Relaxed structures from a DFT study of CuAl (C2/m)

They can include metastable forms and reference structures, such as a clean host or a free molecule. Learned potentials proposed many of the starting structures, and made any amorphous part.

A crystal (5 Al and 5 Cu atoms), relaxed in rev-vdW-DF2:
10
Lattice="0 -4.0851 0 -6.0317 2.0425 0.0205 -2.0916 2.0425 -5.6605" pbc="T T T"
Al -6.671 2.043 -5.619
Cu -4.306 2.043 -4.365
Cu -5.963 0 -4.275
Al -2.033 -2.043 -3.049
Al -4.062 0 -2.82
Al -6.091 2.043 -2.591
Cu -2.16 0 -1.365
Cu -3.817 -2.043 -1.275
Al -1.453 -2.043 -0.021
Cu 0 0 0
